Relaxed point defects in NbVO5 (Pnma)

Each is one defect in a periodic cell, named by the atoms that it adds and removes. Nearby atoms may have rearranged, and its site needn't be the most stable one. Unless it was free, the lattice is the bulk crystal's, which may come from another functional.

V in place of one O atom (Nb16O79V17, charge +3, atomic moments summing to 3.5 μB), loosely relaxed in r2SCAN:
112
Lattice="0 11.1146 6.9835 0 11.1146 -6.9835 -11.9013 0 6.9835" pbc="T T T"
V -0.729 10.274 -5.612
O -1.036 12.135 -4.914
O -3.497 12.642 -3.65
O -5.918 11.179 -3.46
V -1.829 12.473 -3.332
O -1.468 16.47 -2.641
O -1.164 13.813 -2.51
O -1.382 5.571 -2.403
O -1.485 8.374 -2.429
O -1.589 11.07 -2.427
O -4.943 9.714 -1.281
O -5.107 15.266 -1.197
Nb -0.71 4.218 -1.13
Nb -0.697 9.737 -1.115
O -7.382 11.108 -1.068
Nb -0.682 15.26 -1.116
O -2.447 15.242 -0.335
O -2.405 4.194 -0.167
V -7.788 12.496 -0.223
O -0.19 16.93 -0.192
O -2.391 9.693 -0.122
O -0.03 11.205 -0.079
O -0.042 2.635 -0.036
V -4.1 4.191 0.202
V -4.082 9.722 0.206
O -9.504 12.401 0.225
V -4.103 15.292 0.189
O -4.47 2.766 1.037
O -4.514 5.548 1.109
O -4.509 8.337 1.089
O -4.454 11.134 1.079
O -4.391 13.93 1.15
O -4.383 16.72 1.058
O -4.379 19.491 1.084
O -6.991 6.926 1.22
O -6.852 12.586 1.21
Nb -11.076 12.723 1.222
O -10.79 10.772 2.05
O -1.004 7.065 2.215
O -1.011 18.188 2.19
Nb -5.378 6.981 2.334
O -0.953 12.392 2.298
Nb -5.283 1.475 2.401
Nb -5.221 12.507 2.363
Nb -5.235 18.055 2.35
O -10.312 8.134 2.544
O -10.54 13.829 2.619
V -10.039 9.643 3.24
O -3.581 6.843 3.279
O -3.494 12.442 3.386
V -10.029 15.362 3.411
O -3.523 18.044 3.369
O -5.917 19.496 3.425
O -5.963 2.843 3.494
O -6.02 5.601 3.508
O -5.966 8.378 3.475
O -5.954 11.153 3.483
O -5.927 13.914 3.483
O -5.957 16.702 3.45
O -8.421 4.23 3.57
V -1.93 6.79 3.614
O -8.391 9.886 3.612
O -8.352 15.315 3.577
V -1.846 18.085 3.683
V -1.826 12.477 3.756
Nb -6.709 4.225 4.604
Nb -6.606 9.777 4.637
O -1.447 13.91 4.556
Nb -6.594 15.286 4.593
Nb -6.565 20.847 4.572
O -10.981 9.788 4.664
O -10.906 4.184 4.785
O -1.615 8.111 4.799
O -1.385 11.13 4.814
O -10.783 15.403 4.927
Nb -0.732 9.51 5.634
O -4.905 9.757 5.706
O -4.988 15.356 5.707
O -7.552 2.76 5.817
O -7.462 8.369 5.827
O -7.504 16.699 5.82
O -7.511 5.564 5.891
O -7.388 11.134 5.933
O -7.431 13.923 5.871
O -7.416 19.464 5.855
V -7.867 18.083 6.709
V -7.81 6.988 6.759
V -7.8 12.545 6.79
O -11.862 8.344 6.957
O -9.582 18.148 7.044
O -11.873 5.476 7.074
O -2.245 9.956 7.12
O -11.895 14.029 7.118
O -9.477 6.969 7.198
V -4.045 9.789 7.216
O -9.493 12.537 7.163
O -11.872 19.88 7.305
Nb -11.206 6.965 8.09
O -4.541 11.115 8.11
Nb -11.205 12.493 8.102
Nb -11.218 18.004 8.079
O -6.846 6.996 8.172
O -6.923 12.579 8.261
O -10.615 16.555 9.216
O -10.4 8.287 9.434
O -10.461 11.049 9.355
O -10.504 5.555 9.456
O -10.445 13.789 9.505
V -10.01 9.7 10.27
V -10.098 15.252 10.265
O -8.349 9.767 10.627
O -10.935 9.641 11.786

V in place of one O atom (Nb16O79V17, charge +5, atomic moments summing to 1.9 μB), loosely relaxed in r2SCAN:
112
Lattice="0 11.1146 6.9835 0 11.1146 -6.9835 -11.9013 0 6.9835" pbc="T T T"
O -0.913 12.778 -4.778
O -3.549 12.32 -3.642
V -1.767 6.924 -3.269
O -6.146 11.15 -3.287
V -1.909 12.542 -3.273
O -1.458 8.427 -2.568
O -1.705 13.988 -2.472
O -1.305 11.241 -2.378
O -1.302 16.806 -2.344
O -1.362 5.66 -2.16
O -5.075 9.637 -1.263
O -5.002 15.224 -1.219
Nb -0.594 15.252 -1.229
Nb -0.679 4.161 -1.072
Nb -0.713 9.71 -1.13
O -2.457 9.767 -0.272
O -9.438 12.209 -0.348
O -0.096 8.122 -0.159
O -2.3 15.184 -0.248
O -2.321 3.927 -0.063
O -0.137 19.236 -0.079
O -11.73 10.969 0.106
V -3.978 15.145 0.147
V -4.141 9.73 0.169
V -4.026 4.086 0.325
V -8.365 13.336 0.478
O -4.581 11.143 0.988
O -4.263 16.578 1.04
O -4.398 19.356 0.991
O -4.319 5.537 1.13
O -4.419 8.362 1.15
O -4.391 13.811 1.103
O -6.814 6.955 1.2
O -4.515 2.774 1.267
Nb -11.264 12.447 1.256
O -7.103 12.617 1.309
O -9.812 13.943 1.659
O -1.002 6.837 2.166
O -10.504 8.446 2.248
O -0.981 12.525 2.174
Nb -5.102 17.839 2.254
O -0.854 17.864 2.263
Nb -5.218 6.96 2.367
Nb -5.199 12.46 2.423
Nb -5.387 1.347 2.515
O -10.35 11.281 2.477
V -9.902 15.215 3.085
V -10.04 9.72 3.267
O -3.431 17.979 3.308
O -5.841 19.37 3.336
O -5.927 5.453 3.405
O -3.484 6.898 3.39
O -6.002 11.028 3.363
O -3.514 12.312 3.392
O -5.829 16.582 3.447
O -5.927 13.85 3.527
V -1.804 6.972 3.647
O -5.93 8.229 3.59
O -5.994 2.679 3.71
O -8.36 3.963 3.713
O -8.39 9.598 3.664
V -1.805 12.604 3.668
O -8.339 15.276 3.696
O -1.57 14.111 4.346
O -11.041 14.891 4.332
O -1.407 8.543 4.374
Nb -6.585 20.576 4.437
Nb -6.635 4.247 4.626
Nb -6.623 9.71 4.611
O -10.922 4.126 4.716
O -10.934 9.687 4.708
Nb -6.519 15.256 4.692
O -0.961 11.526 4.77
O -7.435 5.797 5.684
O -4.991 9.795 5.727
O -7.312 16.852 5.745
O -7.371 11.245 5.778
O -4.936 15.22 5.818
Nb -0.79 9.5 5.918
O -7.45 14.016 5.986
O -7.502 19.664 5.964
O -7.418 8.528 6.064
O -7.716 3.259 6.349
O -11.767 2.363 6.514
V -7.75 18.149 6.739
V -7.766 7.036 6.784
O -2.414 9.864 6.803
V -7.779 12.538 6.776
O -11.871 13.725 6.768
O -11.673 16.497 6.927
O -11.823 10.9 7.104
O -9.423 18.07 7.135
O -11.737 5.266 7.172
O -9.454 7.019 7.227
V -4.138 9.721 7.22
O -9.458 12.44 7.158
Nb -11.201 6.95 8.045
Nb -11.211 12.479 8.013
Nb -11.105 17.908 8.139
O -6.788 6.803 8.172
O -4.606 10.982 8.226
O -6.913 12.485 8.273
O -10.495 13.879 9.347
O -10.282 5.579 9.423
O -10.672 8.377 9.437
O -10.253 16.702 9.407
O -10.381 11.174 9.496
V -10.077 9.726 10.286
V -10.014 15.218 10.269
O -8.396 9.573 10.582
O -10.823 10.014 11.894
V -11.017 11.899 12.489

V in place of one O atom (Nb16O79V17, charge +7), loosely relaxed in r2SCAN:
112
Lattice="0 11.1146 6.9835 0 11.1146 -6.9835 -11.9013 0 6.9835" pbc="T T T"
O -1.121 12.646 -4.701
O -3.658 12.525 -3.527
V -1.796 6.858 -3.238
V -2.003 12.42 -3.158
O -1.624 10.914 -2.499
O -1.592 16.434 -2.452
O -1.528 8.171 -2.198
O -1.532 13.665 -2.127
O -7.071 11.422 -1.586
O -4.781 15.269 -1.394
O -4.958 9.718 -1.321
Nb -0.782 4.07 -1.164
Nb -0.56 15.145 -1.099
Nb -0.877 9.72 -0.982
O -7.453 8.742 -0.91
O -6.952 13.787 -0.516
O -2.441 4.083 -0.084
O -0.097 5.56 -0.145
O -0.056 11.178 -0.106
V -6.963 12.182 -0.147
O -2.303 15.366 -0.083
O -2.595 10.056 -0.036
O -0.078 8.368 0.147
V -3.978 15.509 0.077
V -4.321 10.017 0.176
V -4.083 4.358 0.369
O -8.589 11.621 0.623
O -5.369 11.576 0.69
O -4.4 17.027 0.702
Nb -11.58 12.458 1.135
O -4.288 5.858 1.21
O -6.804 7.006 1.19
O -4.639 8.741 1.214
O -4.593 3.064 1.313
O -4.503 14.267 1.251
O -4.543 19.775 1.329
O -10.566 10.951 2.243
O -1.044 6.736 2.258
V -8.694 11.849 2.313
O -0.806 12.495 2.326
Nb -5.142 18.037 2.293
Nb -5.335 1.422 2.365
Nb -5.233 7.1 2.436
Nb -5.054 12.957 2.449
O -9.837 13.308 2.371
O -0.763 18.005 2.372
O -7.118 12.409 2.509
O -10.228 8.148 2.614
O -3.54 12.111 3.116
V -9.928 15.032 3.19
O -5.821 16.512 3.221
O -3.429 18.005 3.175
V -10.176 9.631 3.333
O -6.114 8.629 3.413
O -8.46 10.326 3.418
O -6.015 5.64 3.512
O -3.598 7.107 3.486
O -6.125 2.646 3.624
O -8.326 15.367 3.608
V -1.804 12.285 3.702
O -5.925 19.18 3.66
V -1.889 6.775 3.763
O -5.607 13.952 3.859
O -8.405 4.09 3.982
O -1.427 10.857 4.45
Nb -6.653 20.721 4.362
O -1.596 16.469 4.542
O -11.116 3.99 4.595
Nb -6.577 4.23 4.616
O -10.941 14.961 4.578
O -1.279 8.045 4.734
Nb -6.589 15.564 4.716
O -11.07 9.679 4.751
O -1.586 13.582 4.786
Nb -6.783 9.588 4.874
O -7.271 11.42 5.465
O -7.359 17.088 5.613
O -7.781 8.336 5.802
O -5.167 9.69 5.814
Nb -0.644 9.493 5.918
O -7.517 14.153 5.876
O -5.057 15.587 5.92
O -7.303 5.482 6.071
V -7.761 12.639 6.608
O -2.451 9.635 6.734
O -11.776 16.731 6.801
V -7.747 18.339 6.768
V -7.874 6.864 6.87
O -0.143 11.207 6.885
O -9.41 12.411 7.036
O -11.662 2.871 7.082
O -11.771 13.939 7.115
V -4.077 9.869 7.237
O -9.396 18.194 7.2
O -11.802 19.534 7.237
O -9.506 6.748 7.292
O -4.272 11.395 7.926
O -6.838 12.529 8.048
Nb -11.37 6.835 8.081
Nb -11.084 12.378 8.128
Nb -11.114 17.892 8.119
O -6.904 7.13 8.219
O -10.545 5.084 9.174
O -10.481 10.816 9.231
O -10.311 16.455 9.264
O -10.162 13.661 9.41
O -10.502 8.023 9.551
O -5.889 10.882 10.129
V -10.106 9.499 10.263
V -10.003 15.11 10.284
O -8.378 9.537 10.543
O -10.901 9.647 11.775

V in place of one O atom (Nb16O79V17, charge +4, atomic moments summing to 2.7 μB), loosely relaxed in r2SCAN:
112
Lattice="0 11.1146 6.9835 0 11.1146 -6.9835 -11.9013 0 6.9835" pbc="T T T"
O -0.871 12.77 -4.786
O -3.524 12.335 -3.678
V -1.766 6.92 -3.276
O -6.113 11.151 -3.272
V -1.877 12.55 -3.308
O -1.458 8.423 -2.57
O -1.686 13.992 -2.495
O -1.297 11.241 -2.399
O -1.291 16.802 -2.344
O -1.372 5.657 -2.181
O -5.075 9.625 -1.25
O -5.013 15.222 -1.218
Nb -0.579 15.235 -1.227
Nb -0.678 4.144 -1.06
Nb -0.716 9.721 -1.146
O -2.456 9.764 -0.276
O -9.467 12.228 -0.288
O -2.306 15.183 -0.268
O -0.096 8.138 -0.157
O -0.108 19.243 -0.115
O -2.331 3.958 -0.047
O -11.75 10.955 0.119
V -3.979 15.145 0.14
V -4.138 9.715 0.178
V -4.034 4.094 0.326
V -8.344 13.348 0.48
O -4.576 11.128 1
O -4.263 16.577 1.039
O -4.42 19.347 0.981
O -4.343 5.539 1.135
O -4.381 13.811 1.099
O -6.826 6.976 1.225
O -4.413 8.35 1.161
Nb -11.206 12.439 1.227
O -4.526 2.77 1.254
O -7.061 12.623 1.339
O -9.788 13.958 1.693
O -1.005 6.838 2.162
O -10.507 8.46 2.23
O -0.983 12.505 2.184
O -0.855 17.871 2.247
Nb -5.105 17.835 2.256
Nb -5.226 6.947 2.395
Nb -5.249 12.462 2.392
Nb -5.367 1.34 2.508
O -10.316 11.285 2.496
V -9.892 15.224 3.09
V -10.034 9.719 3.264
O -3.433 17.984 3.298
O -5.847 19.367 3.339
O -5.942 5.454 3.42
O -3.489 6.876 3.4
O -5.993 11.028 3.386
O -3.527 12.329 3.37
O -5.919 13.853 3.546
O -5.824 16.582 3.456
O -5.922 8.232 3.609
O -5.989 2.68 3.696
O -8.367 3.972 3.681
V -1.805 6.962 3.65
O -8.383 9.575 3.667
V -1.832 12.591 3.678
O -8.331 15.304 3.715
O -11.028 14.894 4.341
O -1.428 8.529 4.372
O -1.577 14.096 4.37
Nb -6.587 20.578 4.438
Nb -6.66 4.219 4.63
Nb -6.627 9.713 4.622
O -10.928 4.159 4.711
O -10.93 9.673 4.705
Nb -6.518 15.253 4.698
O -1.031 11.475 4.767
O -7.445 5.791 5.685
O -4.987 9.809 5.729
O -7.398 11.235 5.787
O -4.923 15.23 5.813
O -7.287 16.855 5.772
Nb -0.781 9.527 5.891
O -7.435 14.012 6.001
O -7.497 19.667 5.97
O -7.397 8.519 6.083
O -7.709 3.225 6.283
O -11.787 2.42 6.556
V -7.767 7.026 6.79
O -2.415 9.828 6.802
V -7.787 12.536 6.789
O -11.88 13.717 6.772
V -7.743 18.154 6.753
O -11.672 16.49 6.928
O -11.825 10.911 7.085
O -9.418 18.064 7.129
O -11.748 5.287 7.165
O -9.456 7.026 7.22
V -4.133 9.713 7.217
O -9.461 12.467 7.17
Nb -11.209 6.959 8.042
Nb -11.225 12.47 8.044
Nb -11.12 17.932 8.113
O -6.801 6.776 8.186
O -4.595 10.976 8.228
O -6.911 12.459 8.281
O -10.526 13.91 9.339
O -10.283 5.583 9.419
O -10.657 8.369 9.435
O -10.253 16.728 9.401
O -10.379 11.174 9.473
V -10.074 9.724 10.285
V -10.029 15.247 10.258
O -8.381 9.586 10.585
O -10.836 9.959 11.853
V -11.048 11.919 12.482

V in place of one O atom (Nb16O79V17, charge +6, atomic moments summing to 0.9 μB), loosely relaxed in r2SCAN:
112
Lattice="0 11.1146 6.9835 0 11.1146 -6.9835 -11.9013 0 6.9835" pbc="T T T"
O -1.154 12.704 -4.735
O -3.651 12.458 -3.513
V -1.808 6.889 -3.26
V -1.983 12.424 -3.175
O -1.51 10.938 -2.533
O -1.58 16.473 -2.431
O -1.483 8.202 -2.238
O -1.553 13.685 -2.139
O -6.985 11.27 -1.36
O -4.817 15.272 -1.355
O -4.902 9.646 -1.35
Nb -0.822 4.095 -1.2
Nb -0.558 15.151 -1.108
Nb -0.817 9.717 -0.991
O -7.438 8.646 -0.918
O -6.96 13.725 -0.499
O -0.123 5.583 -0.158
O -2.444 4.08 -0.065
O -2.537 10.043 -0.081
O -0.031 11.201 -0.116
O -2.31 15.381 -0.093
V -6.973 12.185 0.033
V -4.268 10.006 0.134
V -3.982 15.527 0.105
O -0.073 8.378 0.17
V -4.091 4.337 0.366
O -8.761 11.649 0.548
O -5.148 11.553 0.613
O -4.398 17.04 0.729
O -4.284 5.84 1.19
O -6.791 6.952 1.19
O -4.595 8.718 1.211
Nb -11.56 12.531 1.156
O -4.582 3.051 1.336
O -4.488 14.302 1.302
O -4.618 19.775 1.268
O -6.978 12.338 2.076
V -8.787 11.794 2.237
O -1.034 6.76 2.275
O -0.835 12.503 2.326
O -9.923 13.393 2.306
Nb -5.18 18.066 2.326
Nb -5.337 1.427 2.389
Nb -5.196 7.159 2.381
O -10.619 11.025 2.418
Nb -5.068 12.92 2.407
O -0.769 17.964 2.361
O -10.249 8.188 2.57
O -3.555 12.07 3.136
V -9.938 15.032 3.168
O -5.782 16.479 3.225
O -3.437 18.098 3.16
O -6.113 8.597 3.421
V -10.124 9.63 3.374
O -8.402 10.261 3.426
O -5.998 5.643 3.489
O -3.592 7.105 3.482
O -6.116 2.655 3.633
O -8.323 15.321 3.598
V -1.841 12.303 3.702
O -5.955 19.177 3.676
V -1.883 6.812 3.784
O -5.72 13.831 3.859
O -8.411 4.092 4
Nb -6.671 20.754 4.407
O -1.411 10.92 4.507
O -11.151 4.024 4.576
Nb -6.554 4.273 4.588
O -10.958 14.961 4.566
O -1.669 16.507 4.554
O -1.303 8.099 4.743
O -1.655 13.642 4.749
Nb -6.571 15.489 4.678
O -10.96 9.608 4.83
Nb -6.809 9.603 4.844
O -7.294 11.435 5.482
O -7.347 17.012 5.608
O -7.744 8.348 5.83
O -5.162 9.761 5.756
O -7.541 14.156 5.925
O -5.046 15.518 5.901
Nb -0.648 9.544 5.962
O -7.309 5.484 6.068
V -7.769 12.64 6.639
O -2.459 9.662 6.763
O -11.768 16.727 6.803
V -7.734 18.255 6.759
V -7.878 6.862 6.87
O -0.04 11.189 6.944
O -11.717 2.882 7.038
O -9.419 12.411 7.075
O -11.787 13.951 7.123
V -4.112 9.881 7.207
O -9.392 18.149 7.185
O -11.821 19.52 7.236
O -9.517 6.753 7.258
O -4.305 11.388 7.935
Nb -11.374 6.82 8.088
Nb -11.102 12.392 8.143
O -6.838 12.527 8.078
Nb -11.103 17.896 8.111
O -6.942 7.093 8.25
O -10.541 5.122 9.173
O -10.508 10.829 9.254
O -10.282 16.469 9.27
O -10.167 13.677 9.417
O -10.479 8.036 9.539
O -5.924 10.895 10.163
V -10.116 9.508 10.273
V -9.998 15.125 10.291
O -8.392 9.579 10.584
O -10.921 9.627 11.779

Si in place of one V atom (Nb16O80SiV15, charge -1), loosely relaxed in r2SCAN:
112
Lattice="0 11.1146 6.9835 0 11.1146 -6.9835 -11.9013 0 6.9835" pbc="T T T"
O -0.939 12.472 -4.722
O -3.543 12.549 -3.688
V -1.89 12.407 -3.28
O -1.624 10.914 -2.503
O -1.603 16.465 -2.503
O -1.407 8.14 -2.216
O -1.423 13.688 -2.236
O -4.965 9.725 -1.263
O -4.975 15.283 -1.259
O -7.293 11.312 -1.217
Nb -0.704 4.106 -1.113
Nb -0.695 9.724 -1.085
Nb -0.701 15.199 -1.083
O -7.494 8.536 -0.937
O -2.423 4.149 -0.178
O -0.09 5.726 -0.211
O -0.023 11.298 -0.204
V -7.787 12.593 -0.214
O -0.12 16.836 -0.178
O -2.402 9.725 -0.098
O -2.413 15.2 -0.102
O -9.484 12.449 0.13
V -4.109 4.301 0.245
V -4.106 9.832 0.221
V -4.11 15.37 0.226
O -4.44 11.323 0.937
O -4.376 5.771 0.997
O -4.394 16.871 0.968
Nb -11.222 12.454 1.076
O -4.582 8.561 1.25
O -4.625 14.113 1.235
O -4.56 3.007 1.269
O -6.896 6.956 1.272
O -6.92 12.524 1.275
O -4.574 19.649 1.282
O -0.951 6.868 2.225
O -10.531 10.885 2.199
O -0.829 12.474 2.238
O -0.94 18.108 2.248
Nb -5.331 1.429 2.3
Nb -5.275 12.542 2.425
Nb -5.296 7.085 2.481
O -10.291 8.122 2.504
O -10.321 13.672 2.51
Nb -5.299 17.976 2.473
V -10.06 9.623 3.246
O -3.47 12.553 3.226
V -10.07 15.178 3.248
O -3.519 18.079 3.348
O -5.828 5.422 3.363
O -3.517 7.038 3.358
O -5.835 10.973 3.383
O -5.88 16.475 3.381
O -6.085 2.611 3.622
V -1.789 12.403 3.644
O -8.371 4.277 3.654
V -1.838 6.834 3.705
O -6.081 8.237 3.674
O -8.389 9.809 3.664
O -6.028 13.743 3.677
O -8.394 15.324 3.666
V -1.836 17.987 3.718
O -6.051 19.274 3.679
O -1.566 10.906 4.424
O -1.522 16.481 4.433
Nb -6.61 4.195 4.566
Nb -6.61 20.873 4.57
O -10.943 4.112 4.728
O -1.313 8.112 4.705
O -10.995 9.694 4.687
Nb -6.712 9.893 4.713
O -1.365 13.683 4.707
Nb -6.733 15.222 4.732
O -11 15.266 4.693
O -7.291 5.751 5.775
O -5.04 9.704 5.78
O -7.338 11.37 5.794
O -5.033 15.329 5.775
O -7.339 16.868 5.764
Nb -0.71 9.687 5.87
O -7.499 2.969 6.017
O -7.54 8.532 6.015
O -7.51 13.997 6.024
V -7.781 7.026 6.775
O -2.423 9.612 6.806
O -0.145 11.299 6.789
Si -7.755 12.588 6.766
V -7.785 18.162 6.79
O -9.466 6.878 7.14
O -11.785 8.512 7.142
O -9.322 12.465 7.15
O -11.723 14.052 7.124
O -9.471 18.007 7.146
O -11.758 19.636 7.126
O -11.803 2.955 7.16
V -4.111 9.77 7.237
Nb -11.225 6.899 8.044
O -4.357 11.29 7.968
Nb -11.032 12.457 8.027
O -6.866 12.526 8.116
Nb -11.229 18.025 8.05
O -6.899 6.968 8.248
O -10.521 5.326 9.19
O -10.461 10.886 9.186
O -10.565 16.463 9.234
O -10.355 8.113 9.519
O -10.261 13.696 9.485
V -10.049 9.61 10.25
V -10.045 15.201 10.25
O -5.87 10.963 10.302
O -8.373 9.735 10.653
O -10.955 9.743 11.698

Si in place of one V atom (Nb16O80SiV15, charge +1), loosely relaxed in r2SCAN:
112
Lattice="0 11.1146 6.9835 0 11.1146 -6.9835 -11.9013 0 6.9835" pbc="T T T"
O -0.965 12.467 -4.742
O -3.546 12.434 -3.634
V -1.817 6.967 -3.297
V -1.861 12.486 -3.276
O -1.397 5.563 -2.447
O -1.465 11.122 -2.35
O -1.507 13.905 -2.414
O -1.554 8.34 -2.348
O -1.562 16.701 -2.281
O -4.962 9.752 -1.26
O -7.355 11.19 -1.179
O -4.975 15.197 -1.238
Nb -0.703 4.159 -1.105
Nb -0.701 9.715 -1.074
Nb -0.734 15.273 -1.1
O -2.473 4.184 -0.242
V -7.813 12.545 -0.23
O -2.418 9.746 -0.085
O -2.42 15.131 -0.079
O -0.06 2.73 -0.007
O -0.027 8.286 0.021
O -11.844 11.058 0.023
O -9.492 12.486 0.14
O -0.032 16.609 0.079
V -4.141 4.211 0.231
V -4.112 9.835 0.24
V -4.113 15.322 0.245
O -4.485 5.713 0.914
O -4.394 16.854 0.903
O -4.454 11.314 0.988
Nb -11.213 12.495 1.123
O -4.566 19.646 1.148
O -4.594 8.526 1.219
O -4.455 2.959 1.328
O -6.936 6.933 1.287
O -6.952 12.531 1.264
O -4.642 14.118 1.328
O -0.968 12.448 2.235
O -0.896 18.196 2.236
O -0.864 6.83 2.292
O -10.338 8.359 2.311
Nb -5.185 18.203 2.284
Nb -5.265 1.4 2.385
Nb -5.27 6.995 2.394
Nb -5.351 12.535 2.425
O -10.419 13.901 2.392
O -10.409 11.137 2.45
O -3.495 6.963 3.244
V -10.031 4.154 3.289
V -10.045 9.713 3.291
O -5.895 10.928 3.325
O -3.583 12.523 3.344
V -10.036 15.282 3.302
O -5.742 16.506 3.292
O -3.49 18.04 3.256
O -5.813 5.393 3.366
O -6.04 2.606 3.609
O -5.97 19.294 3.599
O -8.356 4.196 3.671
V -1.834 6.941 3.701
O -6.025 8.169 3.651
O -8.374 9.722 3.747
V -1.913 12.5 3.724
O -6.151 13.651 3.758
O -8.362 15.241 3.771
O -1.464 8.372 4.524
O -1.511 13.911 4.543
Nb -6.548 15.415 4.464
Nb -6.595 4.186 4.586
Nb -6.628 9.756 4.626
Nb -6.598 20.851 4.609
O -10.944 4.083 4.734
O -10.996 9.622 4.717
O -1.555 11.146 4.652
O -11.021 15.36 4.699
O -4.864 9.749 5.642
O -7.291 5.68 5.791
O -7.194 11.262 5.821
O -5.152 15.054 5.832
Nb -0.633 9.709 5.856
O -7.32 16.63 5.866
O -7.401 19.447 5.933
O -7.487 2.874 5.957
O -7.366 8.469 6.063
O -8.636 13.602 6.359
V -7.751 6.984 6.785
V -7.766 18.028 6.771
O -2.354 9.689 6.856
Si -7.714 12.311 6.869
O -11.803 13.838 6.905
O -11.814 19.387 6.86
O -11.867 5.506 6.992
O -11.828 11.072 6.997
O -9.382 12.384 7.017
O -9.451 6.932 7.083
V -4.04 9.848 7.125
O -9.452 17.961 7.098
O -4.378 11.307 7.898
Nb -11.159 6.923 8.08
Nb -11.293 12.519 8.149
Nb -11.173 18.038 8.082
O -6.848 12.545 8.162
O -6.913 6.885 8.28
O -10.216 11.133 9.205
O -10.385 8.343 9.346
O -10.37 13.882 9.321
O -10.29 5.556 9.358
O -10.431 16.682 9.422
V -9.999 9.757 10.195
O -5.893 10.936 10.305
O -8.355 9.677 10.671
O -10.985 9.875 11.599

Si in place of one V atom (Nb16O80SiV15, charge +3), loosely relaxed in r2SCAN:
112
Lattice="0 11.1146 6.9835 0 11.1146 -6.9835 -11.9013 0 6.9835" pbc="T T T"
O -0.988 12.504 -4.833
O -3.48 12.505 -3.487
V -1.701 12.505 -3.302
V -1.851 6.966 -3.241
O -1.275 13.888 -2.452
O -1.415 8.36 -2.374
O -1.276 11.124 -2.45
O -1.415 16.652 -2.371
O -1.608 5.573 -2.289
O -4.917 9.75 -1.341
O -4.918 15.26 -1.339
Nb -0.758 4.189 -1.071
Nb -0.598 9.728 -1.082
O -7.329 11.124 -1.095
Nb -0.598 15.28 -1.082
O -2.361 9.821 -0.188
V -7.758 12.504 -0.219
O -2.361 15.183 -0.188
O -2.472 3.989 -0.085
O -11.869 11.096 -0.007
O -0.1 5.575 0.063
V -4.053 9.749 0.143
O -9.46 12.505 0.104
V -4.052 15.264 0.145
O -0.101 19.433 0.063
V -4.166 4.101 0.196
O -4.434 8.332 1.034
O -4.473 11.123 1.038
O -4.478 13.895 1.045
O -4.427 16.686 1.03
O -4.481 5.502 1.083
Nb -11.154 12.504 1.061
O -4.486 19.513 1.089
O -6.898 6.919 1.23
O -6.935 12.504 1.285
O -1.055 12.504 2.178
Nb -5.221 6.985 2.331
O -0.907 7.027 2.32
Nb -5.222 18.023 2.333
O -0.907 17.981 2.321
O -10.434 8.362 2.392
O -10.451 11.147 2.436
Nb -5.27 12.505 2.351
O -10.452 13.859 2.437
Nb -5.048 1.39 2.529
V -10.069 4.186 3.337
O -3.515 6.866 3.3
V -10.024 9.746 3.291
V -10.025 15.261 3.291
O -3.515 18.144 3.3
O -6.051 2.753 3.398
O -5.955 5.549 3.433
O -5.909 11.089 3.449
O -3.553 12.504 3.37
O -5.958 19.455 3.436
O -5.922 8.334 3.461
O -5.913 13.911 3.456
O -5.919 16.668 3.458
O -8.328 9.739 3.568
O -8.328 15.268 3.566
V -1.851 6.929 3.742
V -1.892 12.504 3.724
O -8.41 4.173 3.752
Nb -6.617 4.201 4.581
Nb -6.655 9.733 4.596
O -1.479 11.116 4.589
O -1.48 13.895 4.586
Nb -6.658 15.275 4.597
Nb -6.618 20.807 4.581
O -1.608 8.325 4.691
O -11.026 4.258 4.755
O -10.831 9.692 4.797
O -10.831 15.316 4.797
O -4.97 9.689 5.687
O -4.972 15.319 5.687
O -7.447 8.331 5.842
O -7.368 11.153 5.826
O -7.373 13.858 5.83
O -7.449 16.678 5.84
O -7.327 2.768 5.889
O -7.357 5.549 5.892
Nb -0.758 9.704 5.914
O -7.355 19.46 5.894
Si -7.782 12.504 6.509
V -7.8 6.943 6.766
V -7.8 18.065 6.766
O -2.472 9.901 6.9
O -11.87 2.797 6.977
O -11.873 8.345 7.025
O -11.744 11.141 6.971
O -11.743 13.868 6.973
O -11.873 16.663 7.025
O -9.485 6.89 7.126
O -9.485 18.122 7.126
V -4.166 9.795 7.181
O -9.271 12.5 7.288
O -4.758 11.193 8.019
O -4.761 13.822 8.023
Nb -11.183 6.929 8.138
Nb -11.183 18.078 8.138
O -6.898 6.971 8.213
Nb -11.298 12.503 8.249
O -7.984 12.501 8.174
O -10.434 5.529 9.374
O -10.363 8.331 9.372
O -10.451 11.124 9.44
O -10.449 13.881 9.439
O -10.362 16.674 9.37
V -10.07 9.706 10.322
O -6.05 11.139 10.379
O -8.41 9.719 10.735
O -11.024 9.635 11.74
